Relaxed structures: Fd-3m Ge(111) on Pnma SnS(100)

4 cells of Ge(111) on 3 of SnS(100), with [10-1] along [010]; the film is strained by −1.0% and −4.2% in the plane and +1.6% along its normal. The learned potential PET-MAD placed the film on the substrate, for up to three pairs of terminations. DFT then relaxed up to 6 Å on each side of the interface, with the rest of the substrate held and the rest of the film rigid, and the same atoms of each slab alone.

The interface (Ge56H4S24Sn24), relaxed in r2SCAN+rVV10:
108
Lattice="3.9622 0 0 0 13.2777 0 0 0 60.48" pbc="T T F"
Sn 2.967 3.968 7.753
Sn 2.967 8.394 7.753
Sn 2.967 12.82 7.753
S 0.986 2.235 8.117
S 0.986 6.661 8.117
S 0.986 11.087 8.117
S 2.965 0.009 10.318
S 2.965 4.435 10.318
S 2.965 8.861 10.318
Sn 0.98 1.739 10.666
Sn 0.98 6.165 10.666
Sn 0.98 10.591 10.666
Sn 2.972 2.769 13.364
Sn 2.972 7.195 13.364
Sn 2.972 11.621 13.364
S 0.991 0.069 13.71
S 0.991 4.495 13.71
S 0.991 8.921 13.71
S 2.972 2.282 15.954
S 2.972 6.708 15.954
S 2.972 11.134 15.954
Sn 0.991 0.557 16.301
Sn 0.991 4.983 16.301
Sn 0.991 9.408 16.301
Sn 2.972 3.869 18.946
Sn 2.972 8.295 18.946
Sn 2.972 12.721 18.946
S 0.991 2.144 19.292
S 0.991 6.57 19.292
S 0.991 10.995 19.292
S 2.972 4.356 21.536
S 2.972 8.782 21.536
S 2.972 13.208 21.536
Sn 0.991 1.656 21.883
Sn 0.991 6.082 21.883
Sn 0.991 10.508 21.883
Sn 2.973 3.122 24.077
Sn 2.973 11.873 24.491
S 0.992 4.667 24.693
S 0.992 0.281 24.765
Sn 2.974 7.303 24.815
S 0.993 8.993 25.287
S 2.975 11.466 27.123
S 2.975 6.756 27.332
Sn 0.994 0.407 27.743
Sn 0.994 5.048 27.71
Sn 0.993 9.745 27.793
S 2.976 2.252 28.288
Ge 2.976 9.138 30.221
Ge 0.995 5.788 30.35
Ge 0.995 12.458 30.273
Ge 2.977 2.458 30.573
Ge 0.995 8.061 31.183
Ge 2.976 11.383 31.177
Ge 2.976 4.779 31.297
Ge 0.996 1.322 31.384
Ge 2.977 11.352 33.647
Ge 2.977 4.71 33.728
Ge 0.996 8.057 33.658
Ge 0.996 1.402 33.795
Ge 2.977 0.29 34.594
Ge 0.995 3.653 34.602
Ge 2.977 6.974 34.552
Ge 0.996 10.291 34.555
Ge 2.977 0.323 37.02
Ge 0.996 3.643 37.02
Ge 2.977 6.962 37.02
Ge 0.996 10.282 37.02
Ge 2.977 2.559 37.888
Ge 0.996 5.879 37.888
Ge 2.977 9.198 37.888
Ge 0.996 12.518 37.888
Ge 2.977 2.536 40.338
Ge 0.996 5.856 40.338
Ge 2.977 9.175 40.338
Ge 0.996 12.495 40.338
Ge 0.996 1.453 41.206
Ge 2.977 4.772 41.206
Ge 0.996 8.092 41.206
Ge 2.977 11.411 41.206
Ge 0.996 1.43 43.655
Ge 2.977 4.749 43.655
Ge 0.996 8.069 43.655
Ge 2.977 11.388 43.655
Ge 2.977 0.346 44.523
Ge 0.996 3.666 44.523
Ge 2.977 6.985 44.523
Ge 0.996 10.305 44.523
Ge 2.978 0.352 46.97
Ge 0.996 3.672 46.97
Ge 2.978 6.991 46.97
Ge 0.996 10.311 46.97
Ge 2.977 2.591 47.838
Ge 0.996 5.911 47.838
Ge 2.977 9.23 47.838
Ge 0.996 12.55 47.838
Ge 2.977 2.581 50.28
Ge 0.995 5.9 50.28
Ge 2.977 9.22 50.28
Ge 0.995 12.539 50.28
Ge 0.996 1.501 51.109
Ge 2.977 4.821 51.109
Ge 0.996 8.14 51.109
Ge 2.977 11.459 51.109
H 0.997 1.505 52.649
H 2.978 4.825 52.649
H 0.997 8.144 52.649
H 2.978 11.463 52.649

The strained slab of Fd-3m Ge(111) alone (Ge56H4), relaxed in r2SCAN+rVV10:
60
Lattice="3.9622 0 0 0 13.2777 0 0 0 35.84" pbc="T T F"
Ge 0.998 0.301 6.365
Ge 0.998 6.94 6.365
Ge 2.979 5.829 7.183
Ge 2.979 12.468 7.183
Ge 0.997 2.149 8.005
Ge 2.978 3.581 7.976
Ge 0.997 8.788 8.005
Ge 2.978 10.22 7.975
Ge 0.997 1.429 10.346
Ge 2.978 4.633 10.296
Ge 0.997 8.068 10.346
Ge 2.978 11.272 10.296
Ge 2.978 0.291 11.128
Ge 2.978 6.93 11.128
Ge 0.997 3.635 11.26
Ge 0.997 10.274 11.26
Ge 2.976 0.373 13.642
Ge 0.995 3.692 13.642
Ge 2.976 7.012 13.642
Ge 0.995 10.331 13.642
Ge 2.976 2.609 14.509
Ge 0.995 5.928 14.509
Ge 2.976 9.248 14.509
Ge 0.995 12.567 14.509
Ge 2.976 2.586 16.959
Ge 0.995 5.905 16.959
Ge 2.976 9.225 16.959
Ge 0.995 12.544 16.959
Ge 0.995 1.502 17.827
Ge 2.976 4.822 17.827
Ge 0.995 8.141 17.827
Ge 2.976 11.461 17.827
Ge 0.995 1.48 20.276
Ge 2.976 4.799 20.276
Ge 0.995 8.118 20.276
Ge 2.976 11.438 20.276
Ge 2.976 0.396 21.144
Ge 0.995 3.715 21.144
Ge 2.976 7.035 21.144
Ge 0.995 10.354 21.144
Ge 2.977 0.402 23.591
Ge 0.996 3.722 23.591
Ge 2.977 7.041 23.591
Ge 0.996 10.36 23.591
Ge 2.976 2.641 24.459
Ge 0.995 5.961 24.459
Ge 2.976 9.28 24.459
Ge 0.995 12.599 24.459
Ge 2.976 2.631 26.901
Ge 0.995 5.95 26.901
Ge 2.976 9.27 26.901
Ge 0.995 12.589 26.901
Ge 0.995 1.551 27.73
Ge 2.976 4.87 27.73
Ge 0.995 8.19 27.73
Ge 2.976 11.509 27.73
H 0.996 1.555 29.27
H 2.977 4.874 29.27
H 0.996 8.194 29.27
H 2.977 11.513 29.27
